Relaxed structures from a DFT study of interstitial C inside the layer in free-standing monolayer InSe

They can include metastable forms and reference structures, such as a clean host or a free molecule. Learned potentials proposed many of the starting structures, and made any amorphous part.

A slab (CIn72Se72, net moment 2 μB), relaxed in HSE06:
145
Lattice="24.2335 0 0 -12.1167 20.9868 0 0 0 21" pbc="T T F"
Se -0.009 2.491 7.569
Se -9.971 19.745 7.57
Se 9.954 19.745 7.569
Se 8.066 2.336 7.84
Se 12.109 2.334 7.849
Se 16.152 2.336 7.84
Se 6.05 5.828 7.84
Se 10.089 5.832 7.847
Se 14.128 5.832 7.846
Se 18.167 5.827 7.84
Se -4.047 9.328 7.845
Se -0.008 9.334 7.838
Se 4.03 9.329 7.845
Se 12.109 9.33 7.846
Se 16.148 9.329 7.85
Se -6.068 12.828 7.845
Se -2.028 12.826 7.848
Se 2.012 12.827 7.848
Se 6.051 12.828 7.844
Se 10.093 12.829 7.839
Se 14.124 12.83 7.84
Se -4.043 16.322 7.838
Se -0.008 16.326 7.847
Se 4.028 16.323 7.837
Se -2.029 19.823 7.844
Se 2.012 19.823 7.843
Se 4.01 2.322 7.891
Se 20.207 2.322 7.891
Se -2.03 5.824 7.875
Se 2.014 5.824 7.876
Se 8.069 9.33 7.85
Se -8.093 16.327 7.873
Se 8.078 16.327 7.874
Se 12.109 16.349 7.891
Se -6.072 19.828 7.872
Se 6.056 19.829 7.874
In 24.225 0.003 8.395
In 8.074 0.008 9.101
In 12.109 -0.001 9.098
In 16.142 0.008 9.101
In -1.961 3.464 9.091
In 1.945 3.463 9.091
In 6.052 3.501 9.102
In 10.086 3.499 9.099
In 14.132 3.499 9.099
In 18.165 3.501 9.102
In -0.008 7.01 9.103
In 4.039 6.999 9.103
In 8.067 6.994 9.099
In 12.109 6.998 9.1
In 16.15 6.994 9.099
In 20.178 6.998 9.102
In -2.026 10.493 9.099
In 2.01 10.493 9.099
In 6.047 10.497 9.099
In 10.091 10.499 9.099
In 14.127 10.498 9.099
In 18.169 10.497 9.099
In -4.048 13.994 9.099
In -0.008 13.993 9.099
In 4.032 13.995 9.098
In 8.073 13.985 9.101
In 12.108 13.991 9.102
In 16.144 13.987 9.102
In -6.056 17.485 9.102
In -2.029 17.491 9.098
In 2.014 17.491 9.098
In 6.04 17.485 9.102
In -10.103 17.566 9.09
In 10.088 17.567 9.09
In -8.15 20.948 9.09
In 8.135 20.949 9.09
C 24.226 0.002 10.5
In 8.074 0.008 11.896
In 12.109 -0.001 11.898
In 16.142 0.008 11.896
In -1.961 3.464 11.909
In 1.945 3.463 11.91
In 6.052 3.501 11.897
In 10.086 3.499 11.899
In 14.132 3.5 11.899
In 18.165 3.501 11.897
In -0.008 7.01 11.897
In 4.039 6.999 11.897
In 8.067 6.994 11.899
In 12.109 6.998 11.898
In 16.15 6.994 11.899
In 20.179 6.998 11.897
In -2.026 10.493 11.899
In 2.01 10.494 11.9
In 6.047 10.497 11.899
In 10.091 10.499 11.899
In 14.127 10.498 11.899
In 18.169 10.497 11.899
In -4.048 13.994 11.899
In -0.008 13.993 11.898
In 4.032 13.995 11.899
In 8.073 13.985 11.896
In 12.108 13.991 11.896
In 16.144 13.987 11.896
In -6.056 17.485 11.896
In -2.029 17.491 11.898
In 2.014 17.491 11.898
In 6.04 17.485 11.896
In -10.103 17.566 11.909
In 10.088 17.567 11.909
In -8.15 20.948 11.909
In 8.134 20.949 11.909
In 24.225 0.003 12.606
Se 4.011 2.321 13.109
Se 12.109 2.333 13.148
Se 20.207 2.321 13.108
Se -2.03 5.824 13.125
Se 2.014 5.824 13.125
Se 8.07 9.33 13.148
Se 16.148 9.329 13.149
Se 2.012 12.827 13.15
Se -8.093 16.327 13.126
Se -0.008 16.326 13.15
Se 8.078 16.327 13.123
Se 12.109 16.348 13.108
Se -6.071 19.828 13.126
Se 6.055 19.829 13.124
Se 8.066 2.335 13.158
Se 16.151 2.336 13.158
Se 6.05 5.828 13.16
Se 10.089 5.831 13.151
Se 14.128 5.832 13.152
Se 18.167 5.827 13.158
Se -4.047 9.329 13.154
Se -0.008 9.334 13.161
Se 4.03 9.329 13.154
Se 12.109 9.329 13.152
Se -6.067 12.828 13.153
Se -2.028 12.827 13.15
Se 6.051 12.828 13.154
Se 10.093 12.829 13.159
Se 14.124 12.83 13.158
Se -4.042 16.322 13.159
Se 4.027 16.323 13.16
Se -2.028 19.823 13.153
Se 2.012 19.823 13.153
Se -0.009 2.491 13.431
Se -9.97 19.744 13.43
Se 9.953 19.744 13.43

A slab (CIn72Se72), relaxed in HSE06:
145
Lattice="24.2335 0 0 -12.1167 20.9868 0 0 0 21" pbc="T T F"
Se -9.712 19.747 7.497
Se 0.04 2.681 7.653
Se 4.117 2.366 7.881
Se -2.035 5.863 7.933
Se 2.069 5.951 7.881
Se -5.912 19.812 7.92
Se 20.186 2.247 8.028
Se 8.143 2.342 7.953
Se 12.155 2.331 8.013
Se 10.128 5.847 7.996
Se 14.149 5.83 8.011
Se 18.174 5.817 8.005
Se 6.1 5.872 7.953
Se -4.049 9.344 7.981
Se 12.123 9.35 8.015
Se 16.149 9.346 8.006
Se 0.001 9.362 7.962
Se 4.058 9.368 7.981
Se 8.097 9.361 8.014
Se -6.065 12.841 7.977
Se -2.013 12.835 7.991
Se 2.025 12.843 8.017
Se 6.043 12.821 8.044
Se 14.111 12.868 8.009
Se -4.012 16.318 7.958
Se 0.013 16.328 8.021
Se -1.946 19.817 7.992
Se 16.178 2.309 8.051
Se 10.104 12.877 8.084
Se 4.033 16.336 8.089
Se 7.951 16.275 8.057
Se -8.218 16.424 8.083
Se 11.978 16.414 8.078
Se 2.07 19.816 8.051
Se 6.144 19.806 8.149
In 0.608 0.341 8.415
Se 10.252 19.766 8.751
In 2.13 3.63 9.087
In -6.117 17.44 9.149
In -7.944 20.966 9.085
In 8.155 0.009 9.225
In 6.125 3.526 9.176
In 10.131 3.512 9.245
In 22.189 3.53 9.171
In -4.045 7.022 9.23
In 0.007 7.021 9.177
In 4.084 7.04 9.213
In 8.11 7.019 9.243
In -6.064 10.534 9.243
In -2.027 10.507 9.233
In 2.022 10.502 9.242
In -4.051 14.004 9.227
In -8.082 14.112 9.19
In -2.034 17.482 9.249
In 12.153 0.003 9.277
In 14.154 3.506 9.279
In 18.19 3.5 9.28
In 12.136 7.017 9.262
In 16.159 7.016 9.256
In 6.066 10.489 9.281
In 10.117 10.518 9.282
In 14.139 10.542 9.261
In -0.008 13.995 9.266
In 4.029 13.985 9.309
In 8.041 13.952 9.336
In 12.156 14.066 9.314
In 1.997 17.49 9.316
In 4.066 20.978 9.331
In 6.021 17.471 9.403
In 13.399 18.196 9.442
In 20.128 0.072 9.538
In 9.915 17.218 9.482
C 11.894 19.985 9.873
In 2.01 3.446 11.875
In -6.039 17.484 11.944
In 11.939 20.658 11.941
In -8.128 20.948 11.902
In 8.071 0.004 12.018
In 6.075 3.494 11.972
In 10.101 3.502 12.044
In 22.189 3.467 11.968
In -4.037 6.992 12.029
In 0 6.976 11.975
In 4.031 6.961 12.011
In 8.083 6.992 12.043
In -6.055 10.504 12.043
In -2.026 10.485 12.031
In 2.008 10.47 12.042
In -4.053 13.995 12.031
In 16.162 13.969 11.986
In -10.087 17.486 12.027
In -2.045 17.481 12.05
In 12.098 -0.001 12.076
In 14.136 3.505 12.077
In 18.179 3.502 12.086
In 12.123 7.005 12.062
In 16.156 7.01 12.055
In 6.042 10.454 12.079
In 10.101 10.488 12.08
In 14.138 10.511 12.061
In -0.02 13.98 12.065
In 4.014 13.961 12.108
In 8.039 13.952 12.142
In 12.134 14.007 12.115
In 1.983 17.48 12.113
In 4.013 20.973 12.133
In 6.03 17.455 12.207
In 20.11 0.004 12.309
In 10.022 17.356 12.271
Se -0.014 2.141 12.972
Se 4.018 2.306 13.137
Se 1.995 5.742 13.198
Se -1.999 5.788 13.231
Se -8.067 16.328 13.225
Se -6.107 19.832 13.198
Se -10.129 19.871 13.243
Se 8.064 2.337 13.272
Se 12.109 2.338 13.319
Se 16.157 2.343 13.341
Se 6.05 5.805 13.262
Se 10.098 5.829 13.303
Se 14.143 5.84 13.319
Se 18.182 5.846 13.305
Se -4.035 9.313 13.29
Se -0.011 9.282 13.268
Se 4.009 9.272 13.298
Se 8.075 9.307 13.323
Se 12.127 9.328 13.324
Se 16.162 9.336 13.305
Se -6.059 12.828 13.299
Se -2.041 12.807 13.296
Se 1.984 12.785 13.325
Se 10.101 12.813 13.344
Se 14.163 12.828 13.327
Se -4.065 16.324 13.294
Se -0.042 16.306 13.333
Se -2.049 19.82 13.304
Se 20.218 2.409 13.388
Se 6.015 12.764 13.365
Se 3.976 16.284 13.386
Se 12.156 16.314 13.41
Se 1.979 19.817 13.363
Se 7.983 16.224 13.503
Se 10.003 19.727 13.464
Se 5.967 19.789 13.478

A slab (CIn72Se72), relaxed in HSE06:
145
Lattice="24.2335 0 0 -12.1167 20.9868 0 0 0 21" pbc="T T F"
Se -9.711 19.744 7.494
Se 0.046 2.679 7.657
Se 4.122 2.361 7.886
Se -2.029 5.862 7.934
Se 2.075 5.949 7.881
Se -5.908 19.81 7.923
Se 20.192 2.246 8.03
Se 8.149 2.34 7.951
Se 12.161 2.33 8.012
Se 10.134 5.846 7.996
Se 14.156 5.829 8.01
Se 18.181 5.815 8.005
Se 6.105 5.87 7.951
Se -4.043 9.343 7.982
Se 12.13 9.349 8.013
Se 16.156 9.344 8.007
Se 0.007 9.36 7.961
Se 4.065 9.367 7.98
Se 8.103 9.359 8.012
Se -6.058 12.84 7.977
Se -2.006 12.833 7.992
Se 2.032 12.842 8.016
Se 6.05 12.82 8.043
Se 14.117 12.866 8.008
Se -4.005 16.316 7.957
Se 0.02 16.327 8.022
Se -1.941 19.816 7.992
Se 16.185 2.308 8.051
Se 10.111 12.877 8.084
Se 4.04 16.335 8.089
Se 7.959 16.276 8.058
Se -8.208 16.422 8.085
Se 11.983 16.414 8.086
Se 2.077 19.815 8.05
Se 6.151 19.807 8.154
In 0.615 0.34 8.42
Se 10.263 19.766 8.753
In 2.136 3.629 9.089
In -7.944 20.959 9.087
In 8.16 0.008 9.225
In -2.039 3.53 9.173
In 6.132 3.524 9.176
In 10.136 3.51 9.243
In -4.039 7.02 9.231
In 0.014 7.02 9.177
In 4.09 7.038 9.212
In 8.115 7.017 9.241
In -6.058 10.534 9.244
In -2.02 10.504 9.234
In 2.028 10.501 9.242
In -4.045 14.004 9.228
In -8.075 14.11 9.19
In -6.107 17.437 9.151
In -2.028 17.481 9.25
In 12.159 0.001 9.277
In 14.16 3.505 9.278
In 18.195 3.499 9.282
In 12.143 7.016 9.261
In 16.166 7.014 9.257
In 6.073 10.489 9.279
In 10.123 10.517 9.28
In 14.145 10.541 9.26
In -0.001 13.994 9.266
In 4.035 13.984 9.308
In 8.048 13.952 9.335
In 12.164 14.064 9.315
In 2.004 17.489 9.316
In 4.071 20.977 9.333
In 6.027 17.469 9.404
In 13.409 18.196 9.448
In 20.139 0.069 9.539
In 9.92 17.218 9.488
C 11.902 19.985 9.88
In 2.016 3.445 11.877
In -6.032 17.482 11.947
In 11.944 20.658 11.948
In -8.127 20.944 11.904
In 8.076 0.004 12.018
In 6.082 3.493 11.972
In 10.106 3.499 12.043
In 22.196 3.465 11.971
In -4.031 6.991 12.03
In 0.007 6.975 11.975
In 4.038 6.959 12.01
In 8.088 6.99 12.041
In -6.048 10.504 12.044
In -2.02 10.483 12.032
In 2.014 10.469 12.041
In -8.066 13.968 11.987
In -4.046 13.994 12.032
In -10.079 17.487 12.033
In 14.142 3.504 12.077
In 18.185 3.501 12.087
In 12.13 7.004 12.06
In 16.162 7.009 12.055
In 6.049 10.453 12.077
In 10.107 10.486 12.078
In 14.144 10.51 12.06
In -0.013 13.979 12.064
In 4.02 13.96 12.107
In 8.045 13.951 12.141
In 12.141 14.005 12.116
In -2.039 17.479 12.05
In 1.99 17.479 12.112
In -0.012 20.984 12.075
In 4.017 20.972 12.134
In 6.035 17.453 12.208
In 20.119 0.002 12.311
In 10.028 17.356 12.277
Se -0.009 2.141 12.977
Se 4.025 2.304 13.136
Se 2.001 5.741 13.199
Se -1.992 5.787 13.231
Se -8.059 16.325 13.228
Se -6.102 19.831 13.197
Se 8.07 2.336 13.273
Se 12.115 2.337 13.317
Se 16.162 2.342 13.343
Se 6.056 5.803 13.262
Se 10.104 5.828 13.3
Se 14.149 5.839 13.318
Se 18.188 5.844 13.306
Se -4.029 9.312 13.291
Se -0.004 9.281 13.268
Se 4.016 9.271 13.296
Se 8.082 9.306 13.321
Se 12.133 9.326 13.323
Se 16.168 9.335 13.304
Se -6.053 12.827 13.3
Se -2.034 12.806 13.296
Se 1.991 12.783 13.325
Se 10.107 12.811 13.343
Se 14.17 12.826 13.329
Se -4.057 16.322 13.296
Se -0.035 16.305 13.332
Se -2.043 19.818 13.303
Se -10.125 19.87 13.252
Se 20.223 2.407 13.389
Se 6.021 12.763 13.364
Se 3.982 16.281 13.386
Se 12.163 16.311 13.411
Se 1.984 19.815 13.364
Se 7.987 16.221 13.506
Se 10.009 19.725 13.472
Se 5.973 19.788 13.477

A slab (CIn72Se72, charge -1, net moment 1 μB), relaxed in HSE06:
145
Lattice="24.2335 0 0 -12.1167 20.9868 0 0 0 21" pbc="T T F"
Se 0.06 2.498 7.485
Se 10.001 19.739 7.65
Se -2.029 5.993 7.685
Se 12.116 2.334 7.833
Se 16.159 2.323 7.8
Se 20.221 2.281 7.805
Se 6.065 5.832 7.829
Se 10.101 5.829 7.835
Se 14.14 5.828 7.817
Se 18.187 5.837 7.777
Se 4.04 9.344 7.818
Se 8.081 9.33 7.839
Se 12.12 9.329 7.835
Se 16.154 9.338 7.822
Se -4.056 9.385 7.794
Se 0.002 9.384 7.788
Se 2.015 12.849 7.828
Se 6.058 12.833 7.835
Se 10.101 12.828 7.847
Se -6.087 12.871 7.839
Se -2.038 12.864 7.825
Se -0.02 16.344 7.837
Se 4.029 16.326 7.83
Se -2.052 19.836 7.849
Se 2.004 19.824 7.831
Se 6.048 19.813 7.835
Se 4.021 2.342 7.905
Se 8.067 2.338 7.851
Se 2.024 5.844 7.854
Se 14.125 12.841 7.856
Se 8.09 16.33 7.905
Se 12.099 16.342 7.922
Se -8.134 16.38 7.9
Se -4.076 16.357 7.855
Se -6.123 19.85 7.898
Se -10.204 19.891 7.963
In 23.985 0.232 8.815
In -1.943 3.643 8.877
In 18.215 3.491 9.019
In 8.047 0.013 9.113
In 12.106 0.003 9.086
In 16.16 0 9.074
In 1.92 3.487 9.086
In 6.052 3.515 9.112
In 10.099 3.497 9.091
In 14.159 3.492 9.07
In -4.041 7.04 9.059
In 4.041 7.01 9.079
In 8.078 6.994 9.088
In 12.13 6.99 9.08
In 16.182 6.985 9.055
In -0.016 7.051 9.067
In -6.062 10.521 9.073
In -2.025 10.515 9.062
In 2.013 10.508 9.072
In 6.052 10.498 9.083
In 10.101 10.493 9.093
In 14.143 10.494 9.088
In -4.056 14.015 9.092
In -0.01 14.007 9.082
In 4.035 14.001 9.088
In 8.076 13.982 9.107
In 12.106 13.99 9.126
In 16.133 14.024 9.112
In -6.088 17.514 9.133
In -2.039 17.504 9.098
In 2.013 17.496 9.086
In 6.037 17.501 9.102
In 10.089 17.568 9.148
In 8.134 20.94 9.096
In 3.971 0.03 9.174
In 14.084 17.548 9.18
C 23.291 0.728 10.764
In 22.499 2.759 11.494
In 18.27 3.47 11.812
In 8.074 0.008 11.912
In 12.124 0 11.884
In 1.935 3.46 11.928
In 6.065 3.511 11.906
In 10.116 3.495 11.89
In 14.187 3.486 11.869
In -3.939 6.935 11.859
In -0.084 6.952 11.867
In 4.037 7 11.87
In 8.081 6.989 11.887
In 12.141 6.982 11.878
In 16.207 6.966 11.854
In -6.034 10.476 11.87
In -2.018 10.482 11.865
In 1.999 10.475 11.871
In 6.048 10.486 11.882
In 10.104 10.48 11.892
In 14.155 10.474 11.886
In -4.042 13.993 11.891
In -0.007 13.991 11.881
In 4.028 13.982 11.887
In 8.071 13.96 11.899
In 12.113 13.965 11.921
In 16.158 13.982 11.91
In -6.065 17.494 11.931
In -2.026 17.494 11.897
In 2.018 17.489 11.887
In 6.034 17.478 11.898
In 8.184 20.869 11.909
In 4.065 20.978 11.872
In 4.017 0.008 11.971
In 10.091 17.527 11.972
In 14.127 17.481 11.976
In 24.165 0.006 12.564
Se 20.323 2.285 12.973
Se -2.009 5.67 12.981
Se 12.15 2.336 13.128
Se 16.224 2.333 13.098
Se 6.062 5.846 13.149
Se 10.113 5.831 13.135
Se 14.169 5.821 13.115
Se 18.22 5.795 13.082
Se 2.016 5.85 13.079
Se -4.028 9.306 13.104
Se -0.009 9.318 13.115
Se 4.031 9.331 13.131
Se 8.076 9.323 13.135
Se 12.129 9.312 13.136
Se 16.177 9.3 13.117
Se -6.052 12.809 13.141
Se -2.023 12.822 13.127
Se 2.007 12.815 13.127
Se 6.042 12.809 13.148
Se -0.005 16.324 13.138
Se 8.053 16.284 13.136
Se -2.014 19.827 13.149
Se 2.027 19.824 13.13
Se 6.047 19.797 13.14
Se 8.095 2.343 13.156
Se 4.04 2.365 13.152
Se 10.09 12.799 13.166
Se 14.143 12.799 13.159
Se -8.068 16.301 13.189
Se -4.035 16.321 13.16
Se 4.016 16.304 13.152
Se 12.103 16.286 13.188
Se -6.049 19.826 13.186
Se -10.015 19.752 13.344
Se 0.051 2.52 13.496
Se 9.938 19.657 13.515

A slab (CIn72Se72, charge -1, net moment 1 μB), relaxed in HSE06:
145
Lattice="24.2335 0 0 -12.1167 20.9868 0 0 0 21" pbc="T T F"
Se -9.72 19.734 7.494
Se 0.039 2.67 7.642
Se 8.142 2.338 7.941
Se 4.116 2.359 7.871
Se -2.038 5.861 7.923
Se 2.068 5.949 7.87
Se 6.098 5.869 7.941
Se -4.015 16.317 7.947
Se -5.914 19.808 7.911
Se 20.185 2.242 8.022
Se 12.154 2.328 8.001
Se 16.177 2.305 8.042
Se 10.127 5.845 7.986
Se 14.148 5.828 8.001
Se 18.173 5.813 7.997
Se -4.053 9.345 7.971
Se 12.123 9.349 8.006
Se 16.147 9.345 7.997
Se -0.001 9.361 7.951
Se 4.058 9.367 7.971
Se 8.097 9.36 8.005
Se -6.068 12.841 7.968
Se -2.014 12.834 7.981
Se 2.025 12.843 8.007
Se 6.045 12.821 8.038
Se 14.108 12.868 8.004
Se 0.012 16.327 8.011
Se -1.947 19.815 7.981
Se 2.072 19.814 8.044
Se 10.106 12.879 8.08
Se 4.034 16.336 8.084
Se 7.954 16.276 8.058
Se -8.222 16.424 8.075
Se 11.977 16.415 8.083
Se 6.149 19.804 8.147
In 0.605 0.334 8.417
Se 10.259 19.765 8.76
In 2.127 3.626 9.074
In -6.119 17.437 9.139
In -7.948 20.961 9.077
In 8.154 0.007 9.215
In 6.124 3.522 9.164
In 10.13 3.509 9.233
In 22.19 3.526 9.161
In -4.046 7.02 9.22
In 0.005 7.019 9.166
In 4.082 7.037 9.202
In 8.108 7.016 9.232
In 16.159 7.013 9.246
In -6.066 10.533 9.233
In -2.028 10.505 9.222
In 2.02 10.5 9.231
In -4.053 14.003 9.216
In -8.083 14.112 9.181
In -2.035 17.48 9.239
In 12.153 0.001 9.267
In 14.153 3.503 9.268
In 18.188 3.496 9.273
In 12.136 7.015 9.252
In 6.066 10.487 9.272
In 10.116 10.517 9.274
In 14.138 10.541 9.252
In -0.009 13.993 9.255
In 4.028 13.984 9.301
In 8.042 13.95 9.333
In 12.156 14.066 9.312
In 1.997 17.488 9.308
In 4.068 20.976 9.325
In 6.02 17.47 9.401
In 20.131 0.072 9.538
In 9.914 17.217 9.49
In 13.399 18.194 9.45
C 11.899 19.985 9.886
In 2.007 3.441 11.866
In -6.043 17.481 11.937
In -8.133 20.943 11.898
In 8.07 0.002 12.01
In 6.075 3.492 11.963
In 10.1 3.499 12.035
In 22.187 3.466 11.963
In -4.038 6.99 12.022
In -0.001 6.975 11.967
In 4.03 6.958 12.002
In 8.082 6.989 12.034
In 16.155 7.008 12.048
In -6.056 10.503 12.035
In -2.028 10.484 12.023
In 2.007 10.468 12.034
In -4.054 13.994 12.022
In 16.161 13.97 11.98
In -10.089 17.484 12.037
In -2.046 17.48 12.041
In 11.937 20.657 11.953
In 14.135 3.502 12.07
In 18.178 3.5 12.082
In 12.123 7.002 12.054
In 6.041 10.451 12.072
In 10.1 10.486 12.074
In 14.138 10.509 12.055
In 8.038 13.948 12.141
In -0.021 13.979 12.056
In 4.012 13.959 12.103
In 12.134 14.006 12.116
In 1.982 17.478 12.107
In -0.019 20.984 12.068
In 4.011 20.972 12.13
In 6.027 17.453 12.208
In 20.11 0.003 12.313
In 10.022 17.352 12.281
Se -0.017 2.139 12.973
Se 4.018 2.303 13.127
Se 1.993 5.738 13.189
Se -2 5.789 13.225
Se -8.064 16.324 13.226
Se -6.107 19.828 13.189
Se 8.064 2.334 13.264
Se 12.108 2.336 13.311
Se 16.155 2.342 13.337
Se 6.049 5.802 13.254
Se 10.098 5.827 13.294
Se 14.142 5.838 13.311
Se 18.18 5.845 13.299
Se -4.037 9.313 13.282
Se -0.013 9.282 13.26
Se 4.007 9.269 13.29
Se 8.075 9.304 13.315
Se 12.127 9.325 13.317
Se 16.162 9.335 13.298
Se -6.06 12.828 13.29
Se -2.043 12.807 13.287
Se 1.981 12.783 13.318
Se 10.101 12.81 13.342
Se 14.166 12.826 13.322
Se -4.067 16.323 13.285
Se -0.046 16.304 13.325
Se -2.05 19.817 13.296
Se -10.131 19.868 13.251
Se 20.215 2.408 13.387
Se 6.013 12.76 13.361
Se 3.972 16.281 13.383
Se 12.157 16.309 13.418
Se 1.977 19.815 13.357
Se 7.978 16.218 13.506
Se 10.002 19.723 13.473
Se 5.964 19.787 13.478

A slab (CIn72Se72, charge -2), relaxed in HSE06:
145
Lattice="24.2335 0 0 -12.1167 20.9868 0 0 0 21" pbc="T T F"
Se 0.023 2.441 7.473
Se -2.025 5.984 7.518
Se 5.921 19.746 7.517
Se 10.012 19.742 7.473
Se 16.15 2.312 7.616
Se 20.223 2.314 7.567
Se 18.186 5.841 7.615
Se 8.044 2.33 7.725
Se 12.099 2.327 7.669
Se 6.055 5.818 7.699
Se 10.094 5.823 7.686
Se 14.138 5.826 7.65
Se 4.034 9.327 7.675
Se 8.08 9.323 7.689
Se 12.119 9.329 7.686
Se 16.148 9.342 7.669
Se -4.064 9.381 7.653
Se -0.002 9.367 7.652
Se 2 12.834 7.673
Se 6.054 12.826 7.674
Se 10.103 12.83 7.699
Se -6.106 12.879 7.707
Se -2.055 12.858 7.681
Se 14.118 12.851 7.725
Se -0.049 16.333 7.681
Se 4.002 16.301 7.651
Se -4.106 16.359 7.729
Se -2.092 19.831 7.708
Se 1.958 19.811 7.653
Se 3.987 2.338 7.824
Se 2.012 5.801 7.762
Se 8.097 16.34 7.762
Se -8.165 16.401 7.795
Se 12.083 16.361 7.825
Se -6.172 19.853 7.796
Se -10.326 19.95 8.017
In 18.23 3.464 8.833
In -1.995 3.648 8.792
In 7.958 20.888 8.792
In 23.787 0.254 8.929
In 10.094 3.487 8.942
In 14.163 3.477 8.892
In -4.03 7.018 8.898
In -0.038 7.027 8.932
In 4.03 6.996 8.949
In 8.074 6.988 8.942
In 12.133 6.983 8.922
In 16.184 6.979 8.893
In -6.071 10.519 8.928
In -2.03 10.507 8.917
In 2.008 10.5 8.926
In 6.048 10.497 8.928
In 10.099 10.496 8.942
In 14.141 10.497 8.942
In -0.02 14 8.93
In 4.025 13.995 8.926
In 8.07 13.993 8.949
In 2 17.488 8.916
In 6.01 17.503 8.931
In -0.031 20.981 8.928
In 4.022 20.964 8.898
In 8.016 0.005 8.989
In 1.878 3.453 9.04
In 6.033 3.506 8.997
In -4.068 14.013 8.956
In 12.094 14.005 8.997
In 16.118 14.038 8.989
In -6.113 17.518 9.025
In -2.055 17.499 8.956
In 10.063 17.63 9.04
In 3.93 0.033 9.106
In 14.051 17.563 9.106
C 23.023 0.696 10.851
In 20.937 0 11.456
In 22.585 2.851 11.455
In 18.333 3.404 11.627
In 10.134 3.484 11.74
In 14.217 3.46 11.69
In -3.92 6.899 11.701
In 16.226 6.94 11.69
In -0.074 6.953 11.735
In 4.048 7.006 11.739
In 8.091 6.987 11.74
In 12.156 6.97 11.719
In -6.033 10.464 11.724
In -2.016 10.475 11.718
In 2.008 10.486 11.724
In 6.053 10.494 11.727
In 10.109 10.482 11.74
In 14.164 10.464 11.74
In -0.003 13.991 11.729
In 4.038 14.002 11.724
In 8.071 13.973 11.738
In 2.035 17.491 11.718
In 6.056 17.571 11.734
In 4.181 20.927 11.701
In 0.036 20.975 11.724
In 8.081 -0.001 11.788
In 6.078 3.509 11.791
In -4.042 13.987 11.754
In 12.115 13.964 11.79
In 16.156 13.985 11.788
In -6.068 17.492 11.824
In -2.019 17.49 11.754
In 4.032 0.015 11.896
In 1.945 3.453 11.887
In 14.118 17.483 11.896
In 10.096 17.572 11.887
In 24.133 0.055 12.553
Se 20.341 2.245 12.807
Se 16.246 2.312 12.896
Se -1.986 5.695 12.891
Se 14.182 5.8 12.944
Se 18.235 5.757 12.896
Se -4.025 9.285 12.941
Se 2.062 19.826 12.941
Se 6.192 19.856 12.891
Se 8.12 2.341 13.023
Se 12.172 2.329 12.963
Se 10.126 5.825 12.98
Se 2.032 5.882 12.967
Se 6.078 5.855 13.017
Se 0.001 9.33 12.969
Se 4.041 9.343 12.987
Se 8.08 9.323 12.981
Se 12.132 9.3 12.98
Se 16.184 9.277 12.963
Se -6.049 12.796 13.002
Se -2.018 12.816 12.981
Se 2.016 12.825 12.971
Se 6.043 12.812 12.987
Se 10.083 12.791 13.017
Se 14.146 12.78 13.023
Se -4.025 16.312 13.027
Se 0.007 16.322 12.98
Se 4.035 16.318 12.969
Se 8.036 16.282 12.966
Se -1.992 19.823 13.002
Se 4.083 2.375 13.08
Se -8.06 16.291 13.091
Se 12.099 16.259 13.079
Se -6.024 19.817 13.09
Se -10.011 19.768 13.242
Se 0.121 2.565 13.527
Se 9.952 19.595 13.527
